Relaxed structures from a DFT study of these cases:
- the reaction aniline → NHPh* + H* (by N-H scission) on hydroxylated monoclinic ZrO2(-111), with 4.5 bridging OH per nm²
- the reaction OH* + aniline → NHPh* + H2O on hydroxylated monoclinic ZrO2(-111), with 4.5 bridging OH per nm²
- aniline adsorbed on hydroxylated monoclinic ZrO2(-111), with 4.5 bridging OH per nm²

They can include metastable forms and reference structures, such as a clean host or a free molecule. Learned potentials proposed many of the starting structures, and made any amorphous part.

A slab (C6H19NO78Zr36), relaxed in r2SCAN+rVV10 with the first 45 atoms held:
140
Lattice="11.9703 0 0 -4.9808 11.1149 0 0 0 30" pbc="T T F"
H 0.136 2.003 6.001
H 6.455 5.707 6.001
H 0.808 9.414 6
H 7.439 2.71 6.131
H 1.79 6.416 6.131
H -3.862 10.115 6.135
O -0.314 2.757 6.399
O 6.005 6.461 6.4
O 0.357 10.167 6.4
O 7.946 3.331 6.665
O 2.297 7.037 6.664
O -3.355 10.739 6.665
O 10.665 0.424 7.316
O 5.014 4.129 7.315
O -0.636 7.834 7.316
O 4.15 0.677 7.63
O 8.146 0.699 7.563
Zr 9.684 2.355 7.648
O -1.501 4.382 7.631
O 2.496 4.404 7.561
Zr 4.033 6.059 7.648
O -3.154 8.109 7.562
O 4.819 8.087 7.63
Zr -1.617 9.764 7.648
Zr 3.741 2.632 8.046
Zr -1.91 6.337 8.046
Zr 4.411 10.042 8.046
Zr 6.226 0.108 8.101
Zr 0.575 3.813 8.1
Zr 6.894 7.518 8.101
O 1.75 2.014 8.175
O 8.07 5.719 8.178
O 2.42 9.424 8.178
Zr 0.501 0.4 8.405
Zr 6.821 4.106 8.405
Zr 1.17 7.811 8.405
O 5.89 2.14 8.743
O 0.24 5.845 8.743
O 6.559 9.55 8.743
O -0.659 2.231 9.026
O 5.661 5.936 9.027
O 0.01 9.641 9.027
O 8.57 3.07 9.241
O 2.919 6.775 9.241
O -2.731 10.48 9.24
O 3.788 2.985 9.993
O -1.847 6.714 9.985
O 4.466 10.422 9.987
O 6.68 0.201 10.326
O 1.035 3.889 10.323
O 7.349 7.602 10.31
O 0.25 0.318 10.543
O 6.558 4.012 10.54
O 0.909 7.724 10.548
Zr 5.563 2.03 10.845
Zr 6.218 9.446 10.847
Zr -0.086 5.735 10.853
O -1.4 4.171 11.025
O 4.919 7.876 11.036
O 4.252 0.459 11.071
Zr -0.28 2.332 11.17
Zr 6.034 6.037 11.162
Zr 0.4 9.746 11.195
Zr 8.621 3.555 11.253
Zr 2.965 7.257 11.256
Zr -2.672 10.955 11.275
O 9.738 1.739 11.402
O 4.078 5.426 11.39
O -1.56 9.133 11.43
Zr 8.433 0.165 11.593
Zr 2.773 3.863 11.588
Zr -2.875 7.558 11.556
O 1.784 1.846 11.914
O 8.099 5.572 11.864
O 2.474 9.282 11.864
O 7.302 2.004 12.128
O 1.645 5.698 12.11
O -3.997 9.405 12.09
O 4.561 2.919 12.435
O -1.112 6.597 12.447
O 5.235 10.356 12.435
O -0.23 2.805 13.198
O 6.07 6.44 13.18
O 0.451 10.148 13.22
O 8.962 3.672 13.402
O 3.331 7.342 13.394
O -2.341 11.036 13.518
O -3.221 7.432 13.646
O 8.092 0.043 13.683
O 2.43 3.759 13.677
Zr 1.51 1.764 14.046
Zr 7.832 5.482 14.007
Zr 2.199 9.173 14.016
Zr 7.784 2.08 14.332
Zr 2.093 5.782 14.336
O 0.912 7.566 14.255
Zr -3.591 9.415 14.276
O 0.295 0.133 14.433
Zr 4.586 3.265 14.374
O 6.604 3.874 14.41
Zr -1.075 7.001 14.392
Zr 5.25 10.657 14.405
O 6.415 8.799 14.562
O 9.838 1.53 14.74
O 5.826 1.488 14.823
Zr -1.351 3.563 14.778
O 4.17 5.199 14.847
Zr 4.954 7.262 14.762
O 0.168 5.199 14.873
O -1.617 8.935 14.946
Zr -0.608 11.004 14.879
O 3.294 1.81 15.116
O -2.336 5.483 15.109
O 3.982 9.173 15.119
O 1.15 9.94 15.71
O 0.375 2.606 15.776
O 6.678 6.285 15.765
O 2.975 6.852 16.033
O 8.745 3.122 16.067
H 6.33 5.491 16.187
H 0.886 3.255 16.271
H 2.53 7.618 16.413
H 8.335 3.901 16.459
H 1.506 10.243 16.548
N -3.758 9.408 16.709
H -0.032 0.667 16.839
O -1.347 10.893 16.81
H -2.985 10.061 16.946
H -3.435 8.476 16.954
H 3.461 0.673 17.12
C 6.949 9.671 17.302
C 6.396 10.954 17.254
H 9.679 1.064 17.691
C 10.093 0.063 17.754
H 6.638 7.636 17.902
C 6.211 8.632 17.87
C 4.377 10.138 18.309
C 4.936 8.866 18.369
H 3.383 10.317 18.701
H 4.377 8.044 18.801

A slab (C6H19NO78Zr36), relaxed in r2SCAN+rVV10 with the first 45 atoms held:
140
Lattice="11.9703 0 0 -4.9808 11.1149 0 0 0 30" pbc="T T F"
H 0.136 2.003 6.001
H 6.455 5.707 6.001
H 0.808 9.414 6
H 7.439 2.71 6.131
H 1.79 6.416 6.131
H -3.862 10.115 6.135
O -0.314 2.757 6.399
O 6.005 6.461 6.4
O 0.357 10.167 6.4
O 7.946 3.331 6.665
O 2.297 7.037 6.664
O -3.355 10.739 6.665
O 10.665 0.424 7.316
O 5.014 4.129 7.315
O -0.636 7.834 7.316
O 4.15 0.677 7.63
O 8.146 0.699 7.563
Zr 9.684 2.355 7.648
O -1.501 4.382 7.631
O 2.496 4.404 7.561
Zr 4.033 6.059 7.648
O -3.154 8.109 7.562
O 4.819 8.087 7.63
Zr -1.617 9.764 7.648
Zr 3.741 2.632 8.046
Zr -1.91 6.337 8.046
Zr 4.411 10.042 8.046
Zr 6.226 0.108 8.101
Zr 0.575 3.813 8.1
Zr 6.894 7.518 8.101
O 1.75 2.014 8.175
O 8.07 5.719 8.178
O 2.42 9.424 8.178
Zr 0.501 0.4 8.405
Zr 6.821 4.106 8.405
Zr 1.17 7.811 8.405
O 5.89 2.14 8.743
O 0.24 5.845 8.743
O 6.559 9.55 8.743
O -0.659 2.231 9.026
O 5.661 5.936 9.027
O 0.01 9.641 9.027
O 8.57 3.07 9.241
O 2.919 6.775 9.241
O -2.731 10.48 9.24
O 3.798 3.01 9.989
O -1.85 6.722 9.985
O 4.465 10.427 9.991
O 6.691 0.197 10.325
O 1.036 3.898 10.314
O 7.351 7.61 10.319
O 0.243 0.319 10.545
O 6.56 4.016 10.545
O 0.912 7.726 10.547
Zr 5.566 2.028 10.845
Zr -0.087 5.734 10.843
Zr 6.219 9.45 10.86
O 4.249 0.464 11.008
O -1.405 4.17 11.004
O 4.911 7.872 11.011
Zr -0.283 2.34 11.167
Zr 6.035 6.047 11.163
Zr 0.392 9.753 11.171
Zr 8.619 3.559 11.257
Zr 2.967 7.259 11.264
Zr -2.678 10.968 11.258
O 9.744 1.732 11.424
O 4.091 5.427 11.417
O -1.555 9.138 11.422
Zr 8.443 0.152 11.606
Zr 2.775 3.863 11.583
Zr -2.877 7.571 11.574
O 1.777 1.875 11.884
O 8.093 5.585 11.872
O 2.445 9.284 11.893
O 7.306 1.995 12.122
O 1.649 5.692 12.11
O -3.993 9.41 12.108
O 4.537 2.876 12.442
O -1.114 6.58 12.437
O 5.213 10.289 12.459
O -0.213 2.859 13.191
O 6.093 6.538 13.19
O 0.44 10.25 13.202
O 8.986 3.686 13.388
O 3.339 7.347 13.392
O -2.297 11.081 13.396
O 8.093 0.049 13.714
O 2.445 3.753 13.694
O -3.205 7.461 13.675
Zr 1.524 1.778 14.014
Zr 7.841 5.493 14.012
Zr 2.197 9.187 14.029
O 0.266 0.184 14.225
O 0.934 7.58 14.24
Zr 7.753 2.094 14.318
O 6.582 3.889 14.255
Zr 2.114 5.789 14.33
Zr -3.54 9.495 14.303
Zr 4.592 3.259 14.38
Zr -1.052 6.976 14.372
Zr 5.263 10.692 14.451
O 9.821 1.566 14.754
Zr -1.358 3.572 14.758
O 4.188 5.218 14.805
Zr 4.97 7.24 14.777
O -1.476 8.929 14.804
Zr -0.674 10.952 14.789
O 5.83 1.501 14.866
O 0.19 5.193 14.876
O 6.537 8.877 14.866
O 3.31 1.763 15.131
O -2.331 5.486 15.111
O 3.998 9.145 15.086
O 0.343 2.53 15.795
O 6.716 6.267 15.769
O 1.054 9.953 15.754
O 8.646 3.173 16.035
O 2.992 6.842 16.036
O -2.684 10.557 16.042
H 7.238 6.939 16.221
H 0.857 3.171 16.299
H 1.901 0.249 16.392
H 8.195 3.935 16.416
H 2.558 7.601 16.444
H 1.571 10.444 16.406
N 5.851 10.986 16.846
H 11.079 0.858 16.858
H 6.671 10.413 17.008
H 8.757 1.423 17.43
C 4.748 10.631 17.656
C 8.679 0.418 17.836
H 5.469 8.642 18.032
C 4.651 9.341 18.176
C 7.537 0.013 18.52
H 6.729 0.722 18.661
C 3.504 8.947 18.849
C 2.447 9.834 19.02
H 3.436 7.936 19.234
H 1.55 9.523 19.541

A slab (C6H19NO78Zr36), relaxed in r2SCAN+rVV10 with the first 45 atoms held:
140
Lattice="11.9703 0 0 -4.9808 11.1149 0 0 0 30" pbc="T T F"
H 0.136 2.003 6.001
H 6.455 5.707 6.001
H 0.808 9.414 6
H 7.439 2.71 6.131
H 1.79 6.416 6.131
H -3.862 10.115 6.135
O -0.314 2.757 6.399
O 6.005 6.461 6.4
O 0.357 10.167 6.4
O 7.946 3.331 6.665
O 2.297 7.037 6.664
O -3.355 10.739 6.665
O 10.665 0.424 7.316
O 5.014 4.129 7.315
O -0.636 7.834 7.316
O 4.15 0.677 7.63
O 8.146 0.699 7.563
Zr 9.684 2.355 7.648
O -1.501 4.382 7.631
O 2.496 4.404 7.561
Zr 4.033 6.059 7.648
O -3.154 8.109 7.562
O 4.819 8.087 7.63
Zr -1.617 9.764 7.648
Zr 3.741 2.632 8.046
Zr -1.91 6.337 8.046
Zr 4.411 10.042 8.046
Zr 6.226 0.108 8.101
Zr 0.575 3.813 8.1
Zr 6.894 7.518 8.101
O 1.75 2.014 8.175
O 8.07 5.719 8.178
O 2.42 9.424 8.178
Zr 0.501 0.4 8.405
Zr 6.821 4.106 8.405
Zr 1.17 7.811 8.405
O 5.89 2.14 8.743
O 0.24 5.845 8.743
O 6.559 9.55 8.743
O -0.659 2.231 9.026
O 5.661 5.936 9.027
O 0.01 9.641 9.027
O 8.57 3.07 9.241
O 2.919 6.775 9.241
O -2.731 10.48 9.24
O 3.797 3.013 9.986
O -1.854 6.716 9.992
O 4.466 10.418 9.989
O 6.684 0.193 10.315
O 1.032 3.903 10.32
O 7.359 7.608 10.322
O 0.242 0.312 10.547
O 6.562 4.019 10.546
O 0.911 7.727 10.544
Zr 5.562 2.029 10.842
Zr 6.234 9.439 10.846
Zr -0.095 5.741 10.853
O 4.244 0.464 11.014
O -1.404 4.169 11.023
O 4.917 7.875 11.009
Zr -0.284 2.34 11.168
Zr 6.039 6.045 11.167
Zr 0.386 9.749 11.167
Zr 8.619 3.552 11.263
Zr 2.971 7.263 11.259
Zr -2.682 10.965 11.263
O 9.74 1.722 11.41
O 4.092 5.432 11.418
O -1.561 9.14 11.418
Zr 8.424 0.158 11.584
Zr 2.774 3.866 11.58
Zr -2.868 7.567 11.599
O 1.776 1.875 11.88
O 8.099 5.577 11.886
O 2.446 9.284 11.885
O 7.297 1.987 12.109
O 1.654 5.706 12.11
O -3.998 9.403 12.128
O 4.541 2.882 12.437
O 5.213 10.297 12.44
O -1.101 6.604 12.456
O -0.234 2.808 13.197
O 6.087 6.537 13.187
O 0.449 10.248 13.191
O 8.986 3.634 13.391
O 3.342 7.371 13.396
O -2.318 11.076 13.403
O 8.095 0.046 13.69
O 2.447 3.755 13.681
O -3.209 7.454 13.701
Zr 1.52 1.783 14.018
Zr 7.841 5.476 14.019
Zr 2.195 9.188 14.023
O 0.277 0.172 14.304
Zr 7.769 2.081 14.328
O 6.586 3.878 14.266
Zr 2.115 5.793 14.316
O 0.938 7.592 14.291
Zr -3.536 9.484 14.337
Zr 4.598 3.264 14.374
Zr -1.053 6.961 14.418
Zr 5.268 10.666 14.38
O 9.837 1.506 14.809
Zr -1.351 3.534 14.793
O 0.202 5.175 14.809
O 4.19 5.219 14.803
Zr 4.978 7.243 14.786
O -1.471 8.949 14.777
O 6.496 8.901 14.849
Zr -0.673 10.969 14.768
O 5.839 1.488 14.864
O 3.322 1.773 15.113
O -2.322 5.434 15.068
O 3.986 9.174 15.126
O 6.738 6.303 15.75
O 0.402 2.572 15.77
O 1.047 9.973 15.776
O 8.645 3.133 16.034
O 3.008 6.846 16.04
H 7.309 6.991 16.135
O -2.602 10.59 16.074
H 0.895 3.246 16.251
H 1.558 10.616 16.28
H 1.953 0.265 16.427
H 8.218 3.904 16.426
H 2.577 7.63 16.399
H -0.621 8.242 17.069
H -2.882 9.04 17.111
N -3.283 8.115 17.282
C -0.999 7.289 17.429
H 0.942 6.39 17.55
C -0.119 6.252 17.726
C -2.375 7.125 17.661
H 7.869 8.168 17.875
C -0.584 5.049 18.243
C 9.136 5.925 18.21
H 8.073 5.794 18.386
H 0.105 4.248 18.481
C -1.947 4.899 18.492
H 9.648 3.969 18.901

A slab (C6H19NO78Zr36), relaxed in r2SCAN+rVV10 with the first 45 atoms held:
140
Lattice="11.9703 0 0 -4.9808 11.1149 0 0 0 30" pbc="T T F"
H 0.136 2.003 6.001
H 6.455 5.707 6.001
H 0.808 9.414 6
H 7.439 2.71 6.131
H 1.79 6.416 6.131
H -3.862 10.115 6.135
O -0.314 2.757 6.399
O 6.005 6.461 6.4
O 0.357 10.167 6.4
O 7.946 3.331 6.665
O 2.297 7.037 6.664
O -3.355 10.739 6.665
O 10.665 0.424 7.316
O 5.014 4.129 7.315
O -0.636 7.834 7.316
O 4.15 0.677 7.63
O 8.146 0.699 7.563
Zr 9.684 2.355 7.648
O -1.501 4.382 7.631
O 2.496 4.404 7.561
Zr 4.033 6.059 7.648
O -3.154 8.109 7.562
O 4.819 8.087 7.63
Zr -1.617 9.764 7.648
Zr 3.741 2.632 8.046
Zr -1.91 6.337 8.046
Zr 4.411 10.042 8.046
Zr 6.226 0.108 8.101
Zr 0.575 3.813 8.1
Zr 6.894 7.518 8.101
O 1.75 2.014 8.175
O 8.07 5.719 8.178
O 2.42 9.424 8.178
Zr 0.501 0.4 8.405
Zr 6.821 4.106 8.405
Zr 1.17 7.811 8.405
O 5.89 2.14 8.743
O 0.24 5.845 8.743
O 6.559 9.55 8.743
O -0.659 2.231 9.026
O 5.661 5.936 9.027
O 0.01 9.641 9.027
O 8.57 3.07 9.241
O 2.919 6.775 9.241
O -2.731 10.48 9.24
O 3.798 3.011 9.989
O -1.85 6.722 9.985
O 4.465 10.427 9.991
O 6.691 0.197 10.326
O 1.036 3.898 10.314
O 7.351 7.609 10.319
O 0.243 0.319 10.545
O 6.56 4.017 10.545
O 0.912 7.726 10.547
Zr 5.566 2.028 10.845
Zr -0.087 5.734 10.843
Zr 6.219 9.45 10.86
O 4.249 0.464 11.008
O -1.406 4.17 11.004
O 4.911 7.872 11.01
Zr -0.283 2.34 11.167
Zr 6.035 6.047 11.163
Zr 0.391 9.753 11.171
Zr 8.619 3.559 11.256
Zr 2.967 7.26 11.264
Zr -2.678 10.968 11.258
O 9.744 1.732 11.424
O 4.091 5.428 11.417
O -1.555 9.137 11.423
Zr 8.443 0.152 11.606
Zr 2.775 3.863 11.584
Zr -2.877 7.571 11.574
O 1.778 1.875 11.884
O 8.092 5.585 11.872
O 2.445 9.284 11.892
O 7.306 1.995 12.122
O 1.648 5.692 12.11
O -3.992 9.41 12.107
O 4.537 2.876 12.443
O -1.115 6.58 12.438
O 5.213 10.289 12.458
O -0.212 2.86 13.19
O 6.092 6.539 13.191
O 0.44 10.251 13.202
O 8.985 3.687 13.388
O 3.338 7.348 13.392
O -2.295 11.081 13.396
O 8.093 0.049 13.713
O 2.445 3.752 13.695
O -3.205 7.462 13.675
Zr 1.526 1.778 14.013
Zr 7.84 5.494 14.012
Zr 2.198 9.186 14.028
O 0.267 0.185 14.219
O 0.933 7.58 14.239
Zr 7.754 2.094 14.317
O 6.582 3.889 14.257
Zr 2.113 5.789 14.33
Zr -3.54 9.496 14.303
Zr 4.593 3.259 14.381
Zr -1.053 6.977 14.372
Zr 5.264 10.692 14.45
O 9.822 1.566 14.75
Zr -1.358 3.572 14.756
O 4.187 5.219 14.805
Zr 4.969 7.241 14.779
O -1.477 8.93 14.806
Zr -0.672 10.952 14.789
O 5.831 1.5 14.868
O 0.189 5.193 14.876
O 6.537 8.878 14.866
O 3.311 1.763 15.132
O -2.332 5.486 15.112
O 3.998 9.146 15.086
O 0.343 2.53 15.794
O 6.715 6.269 15.769
O 1.053 9.951 15.754
O 8.648 3.167 16.037
O 2.991 6.843 16.036
O -2.688 10.559 16.043
H 7.237 6.94 16.223
H 0.856 3.173 16.297
H 1.902 0.253 16.392
H 8.197 3.928 16.42
H 2.557 7.601 16.446
H 1.575 10.446 16.398
N 5.872 11 16.84
H 11.081 0.877 16.851
H 6.704 10.443 16.998
H 8.739 1.386 17.423
C 4.78 10.621 17.653
C 8.686 0.379 17.827
H 5.559 8.657 18.039
C 4.718 9.331 18.177
C 2.572 11.058 18.505
H 6.721 0.627 18.64
C 3.579 8.905 18.844
C 2.496 9.762 19.007
H 3.538 7.894 19.231
H 1.606 9.426 19.523

A slab (C6H19NO78Zr36), relaxed in r2SCAN+rVV10 with the first 45 atoms held:
140
Lattice="11.9703 0 0 -4.9808 11.1149 0 0 0 30" pbc="T T F"
H 0.136 2.003 6.001
H 6.455 5.707 6.001
H 0.808 9.414 6
H 7.439 2.71 6.131
H 1.79 6.416 6.131
H -3.862 10.115 6.135
O -0.314 2.757 6.399
O 6.005 6.461 6.4
O 0.357 10.167 6.4
O 7.946 3.331 6.665
O 2.297 7.037 6.664
O -3.355 10.739 6.665
O 10.665 0.424 7.316
O 5.014 4.129 7.315
O -0.636 7.834 7.316
O 4.15 0.677 7.63
O 8.146 0.699 7.563
Zr 9.684 2.355 7.648
O -1.501 4.382 7.631
O 2.496 4.404 7.561
Zr 4.033 6.059 7.648
O -3.154 8.109 7.562
O 4.819 8.087 7.63
Zr -1.617 9.764 7.648
Zr 3.741 2.632 8.046
Zr -1.91 6.337 8.046
Zr 4.411 10.042 8.046
Zr 6.226 0.108 8.101
Zr 0.575 3.813 8.1
Zr 6.894 7.518 8.101
O 1.75 2.014 8.175
O 8.07 5.719 8.178
O 2.42 9.424 8.178
Zr 0.501 0.4 8.405
Zr 6.821 4.106 8.405
Zr 1.17 7.811 8.405
O 5.89 2.14 8.743
O 0.24 5.845 8.743
O 6.559 9.55 8.743
O -0.659 2.231 9.026
O 5.661 5.936 9.027
O 0.01 9.641 9.027
O 8.57 3.07 9.241
O 2.919 6.775 9.241
O -2.731 10.48 9.24
O 3.803 3.009 9.984
O -1.855 6.719 9.986
O 4.458 10.394 9.994
O 6.687 0.184 10.324
O 1.028 3.897 10.308
O 7.348 7.612 10.327
O 0.238 0.308 10.539
O 6.559 4.018 10.548
O 0.919 7.728 10.544
Zr -0.102 5.74 10.845
Zr 6.231 9.441 10.847
Zr 5.565 2.03 10.853
O 4.25 0.466 11.021
O -1.402 4.17 11.035
O 4.921 7.869 11.075
Zr -0.287 2.333 11.161
Zr 6.048 6.041 11.196
Zr 0.39 9.743 11.171
Zr 8.615 3.55 11.255
Zr 2.978 7.248 11.277
Zr -2.679 10.967 11.251
O 9.727 1.72 11.389
O 4.089 5.427 11.428
O -1.562 9.149 11.404
Zr 8.424 0.157 11.593
Zr 2.775 3.853 11.553
Zr -2.868 7.575 11.592
O 1.777 1.869 11.862
O 8.123 5.577 11.862
O 2.457 9.254 11.914
O 7.294 1.992 12.114
O 1.651 5.698 12.088
O -3.997 9.417 12.125
O 4.54 2.893 12.445
O -1.089 6.645 12.433
O 5.234 10.331 12.44
O -0.25 2.74 13.18
O 6.097 6.439 13.223
O 0.442 10.223 13.194
O 8.977 3.632 13.392
O -2.335 11.091 13.398
O 3.306 7.317 13.519
O 2.429 3.728 13.642
O 8.082 0.053 13.682
O -3.211 7.452 13.684
Zr 1.509 1.78 14.007
Zr 7.849 5.464 14.009
Zr 2.181 9.17 14.044
Zr 7.744 2.077 14.339
O 6.561 3.868 14.275
Zr 2.056 5.711 14.273
Zr -3.509 9.497 14.322
O 0.285 0.171 14.409
Zr 4.571 3.295 14.391
Zr -1.07 6.954 14.401
O 0.957 7.545 14.413
Zr 5.255 10.669 14.383
O 0.102 5.094 14.578
O -1.461 8.944 14.726
O 9.819 1.491 14.847
Zr -1.368 3.555 14.764
O 6.514 8.897 14.82
Zr -0.676 10.98 14.775
O 5.816 1.497 14.869
Zr 5.056 7.317 14.882
O 4.021 5.217 14.975
O 3.312 1.781 15.11
O -2.336 5.466 15.109
O 3.967 9.197 15.096
O 6.832 6.226 15.74
O 0.354 2.581 15.767
O 1.043 10.01 15.768
O 8.634 3.153 16.032
O -2.546 10.532 16.063
H 0.008 1.787 16.192
H 1.565 10.609 16.311
H 8.193 3.927 16.402
H 7.32 6.738 16.39
H 2.025 0.193 16.46
N 1.873 5.876 16.718
O 4.457 7.215 16.833
H 0.484 8.17 16.822
H 2.57 6.604 16.937
H 2.276 4.994 17.018
C -0.039 7.313 17.231
C 0.584 6.065 17.289
H 4.802 6.419 17.252
C -1.336 7.466 17.726
H -1.801 8.444 17.663
C -0.098 4.983 17.847
H 0.381 4.011 17.876
C -1.386 5.147 18.34
C -2.013 6.387 18.281
H 8.954 6.51 18.671
H -1.903 4.295 18.766

A slab (C6H19NO78Zr36), relaxed in r2SCAN+rVV10 with the first 45 atoms held:
140
Lattice="11.9703 0 0 -4.9808 11.1149 0 0 0 30" pbc="T T F"
H 0.136 2.003 6.001
H 6.455 5.707 6.001
H 0.808 9.414 6
H 7.439 2.71 6.131
H 1.79 6.416 6.131
H -3.862 10.115 6.135
O -0.314 2.757 6.399
O 6.005 6.461 6.4
O 0.357 10.167 6.4
O 7.946 3.331 6.665
O 2.297 7.037 6.664
O -3.355 10.739 6.665
O 10.665 0.424 7.316
O 5.014 4.129 7.315
O -0.636 7.834 7.316
O 4.15 0.677 7.63
O 8.146 0.699 7.563
Zr 9.684 2.355 7.648
O -1.501 4.382 7.631
O 2.496 4.404 7.561
Zr 4.033 6.059 7.648
O -3.154 8.109 7.562
O 4.819 8.087 7.63
Zr -1.617 9.764 7.648
Zr 3.741 2.632 8.046
Zr -1.91 6.337 8.046
Zr 4.411 10.042 8.046
Zr 6.226 0.108 8.101
Zr 0.575 3.813 8.1
Zr 6.894 7.518 8.101
O 1.75 2.014 8.175
O 8.07 5.719 8.178
O 2.42 9.424 8.178
Zr 0.501 0.4 8.405
Zr 6.821 4.106 8.405
Zr 1.17 7.811 8.405
O 5.89 2.14 8.743
O 0.24 5.845 8.743
O 6.559 9.55 8.743
O -0.659 2.231 9.026
O 5.661 5.936 9.027
O 0.01 9.641 9.027
O 8.57 3.07 9.241
O 2.919 6.775 9.241
O -2.731 10.48 9.24
O 3.797 3.004 9.99
O -1.854 6.717 9.986
O 4.464 10.422 9.993
O 6.69 0.199 10.325
O 1.035 3.896 10.314
O 7.351 7.609 10.32
O 0.242 0.315 10.545
O 6.563 4.018 10.544
O 0.91 7.723 10.546
Zr 5.566 2.029 10.844
Zr -0.088 5.733 10.844
Zr 6.22 9.447 10.857
O 4.249 0.464 11.018
O -1.405 4.169 11.012
O 4.914 7.874 11.026
Zr -0.283 2.338 11.165
Zr 6.036 6.045 11.168
Zr 0.39 9.75 11.169
Zr 8.619 3.559 11.26
Zr 2.965 7.255 11.263
Zr -2.678 10.964 11.259
O 9.738 1.734 11.414
O 4.088 5.426 11.406
O -1.557 9.133 11.415
Zr 8.435 0.16 11.604
Zr 2.775 3.862 11.584
Zr -2.876 7.567 11.578
O 1.781 1.869 11.883
O 8.093 5.581 11.881
O 2.446 9.281 11.886
O 7.302 2.001 12.13
O 1.648 5.689 12.108
O -3.993 9.408 12.11
O 4.559 2.898 12.441
O -1.115 6.58 12.439
O 5.213 10.316 12.454
O -0.215 2.839 13.186
O 6.087 6.499 13.196
O 0.43 10.231 13.197
O 8.965 3.681 13.401
O 3.338 7.333 13.39
O -2.31 11.064 13.4
O 8.079 0.044 13.704
O 2.45 3.747 13.687
O -3.209 7.449 13.679
Zr 1.52 1.773 14.017
Zr 7.842 5.498 14.022
Zr 2.186 9.177 14.018
O 0.93 7.571 14.242
O 0.273 0.17 14.295
Zr 7.774 2.083 14.331
Zr 2.116 5.778 14.334
Zr -3.546 9.485 14.306
Zr 4.597 3.245 14.383
O 6.601 3.882 14.391
Zr -1.055 6.961 14.379
Zr 5.259 10.665 14.427
O 9.844 1.54 14.712
O 6.49 8.855 14.713
Zr -1.345 3.55 14.773
O 4.189 5.195 14.842
Zr 4.964 7.266 14.779
O -1.481 8.913 14.808
Zr -0.673 10.943 14.791
O 5.833 1.476 14.856
O 0.192 5.187 14.871
O 3.315 1.758 15.121
O -2.329 5.463 15.116
O 3.976 9.153 15.071
O 0.382 2.556 15.769
O 6.669 6.285 15.803
O 1.054 9.944 15.758
O 2.981 6.841 16.026
O 8.736 3.11 16.063
O -2.628 10.566 16.053
H 6.309 5.481 16.199
H 0.887 3.195 16.283
H 1.611 10.488 16.327
H 1.96 0.265 16.391
H 2.546 7.606 16.421
H 8.334 3.882 16.473
H 11.755 0.246 17.085
H -3.781 9.389 17.272
H 9.528 1.224 17.37
H 7.496 7.839 17.434
C 5.95 10.721 17.388
C 9.67 0.169 17.577
N 7.442 8.823 17.658
C 6.184 9.363 17.691
C 3.624 10.507 18.023
C 5.085 8.579 18.087
H 2.658 10.959 18.219
H 5.241 7.531 18.319
C 3.835 9.151 18.262
H 3.017 8.528 18.608

A slab (H12O78Zr36), relaxed in r2SCAN+rVV10 with the first 45 atoms held:
126
Lattice="11.9703 0 0 -4.9808 11.1149 0 0 0 30" pbc="T T F"
H 0.136 2.003 6.001
H 6.455 5.707 6.001
H 0.808 9.414 6
H 7.439 2.71 6.131
H 1.79 6.416 6.131
H -3.862 10.115 6.135
O -0.314 2.757 6.399
O 6.005 6.461 6.4
O 0.357 10.167 6.4
O 7.946 3.331 6.665
O 2.297 7.037 6.664
O -3.355 10.739 6.665
O 10.665 0.424 7.316
O 5.014 4.129 7.315
O -0.636 7.834 7.316
O 4.15 0.677 7.63
O 8.146 0.699 7.563
Zr 9.684 2.355 7.648
O -1.501 4.382 7.631
O 2.496 4.404 7.561
Zr 4.033 6.059 7.648
O -3.154 8.109 7.562
O 4.819 8.087 7.63
Zr -1.617 9.764 7.648
Zr 3.741 2.632 8.046
Zr -1.91 6.337 8.046
Zr 4.411 10.042 8.046
Zr 6.226 0.108 8.101
Zr 0.575 3.813 8.1
Zr 6.894 7.518 8.101
O 1.75 2.014 8.175
O 8.07 5.719 8.178
O 2.42 9.424 8.178
Zr 0.501 0.4 8.405
Zr 6.821 4.106 8.405
Zr 1.17 7.811 8.405
O 5.89 2.14 8.743
O 0.24 5.845 8.743
O 6.559 9.55 8.743
O -0.659 2.231 9.026
O 5.661 5.936 9.027
O 0.01 9.641 9.027
O 8.57 3.07 9.241
O 2.919 6.775 9.241
O -2.731 10.48 9.24
O 3.805 2.999 9.984
O -1.852 6.715 9.988
O 4.456 10.398 9.992
O 6.685 0.186 10.325
O 1.03 3.902 10.308
O 7.347 7.611 10.328
O 0.234 0.308 10.538
O 6.557 4.018 10.548
O 0.92 7.725 10.546
Zr -0.107 5.738 10.833
Zr 6.232 9.446 10.846
Zr 5.568 2.027 10.855
O 4.251 0.463 11.031
O -1.405 4.172 11.023
O 4.921 7.871 11.066
Zr -0.29 2.334 11.163
Zr 6.045 6.039 11.202
Zr 0.389 9.743 11.178
Zr 8.612 3.554 11.258
Zr 2.984 7.267 11.274
Zr -2.681 10.964 11.258
O 9.732 1.724 11.402
O 4.078 5.431 11.431
O -1.562 9.14 11.405
Zr 2.781 3.84 11.543
Zr 8.42 0.157 11.595
Zr -2.876 7.575 11.59
O 1.767 1.862 11.863
O 8.122 5.578 11.86
O 2.447 9.265 11.918
O 7.295 1.997 12.111
O 1.646 5.698 12.101
O -3.999 9.415 12.12
O 4.543 2.896 12.445
O -1.071 6.632 12.442
O 5.223 10.327 12.434
O -0.239 2.799 13.181
O 6.087 6.424 13.225
O 0.426 10.196 13.211
O 8.974 3.647 13.396
O -2.33 11.078 13.399
O 3.297 7.338 13.499
O 2.429 3.718 13.618
O 8.074 0.063 13.679
O -3.211 7.451 13.67
Zr 1.507 1.777 14.018
Zr 7.85 5.471 14.016
Zr 2.174 9.176 14.072
Zr 2.06 5.712 14.193
Zr 7.731 2.085 14.339
O 6.547 3.874 14.274
Zr -3.518 9.494 14.329
O 0.276 0.177 14.363
Zr 4.555 3.302 14.396
Zr -1.053 6.958 14.394
Zr 5.249 10.68 14.376
O 0.973 7.532 14.491
O 0.156 5.124 14.739
O 9.818 1.508 14.832
Zr -1.363 3.548 14.774
O -1.474 8.92 14.767
O 6.507 8.914 14.816
Zr -0.68 10.975 14.795
O 5.799 1.508 14.852
Zr 5.047 7.329 14.903
O 3.941 5.229 14.992
O 3.306 1.783 15.103
O -2.316 5.477 15.121
O 3.965 9.22 15.093
O 6.83 6.24 15.712
O 0.34 2.571 15.765
O 1.03 10.016 15.764
O 8.626 3.158 16.026
O -2.568 10.553 16.045
H 0.022 1.804 16.254
H 8.174 3.914 16.417
H 1.537 10.503 16.42
H 2.012 0.209 16.459
H 7.206 6.635 16.501
O 4.471 7.22 16.805
H 4.528 6.358 17.224
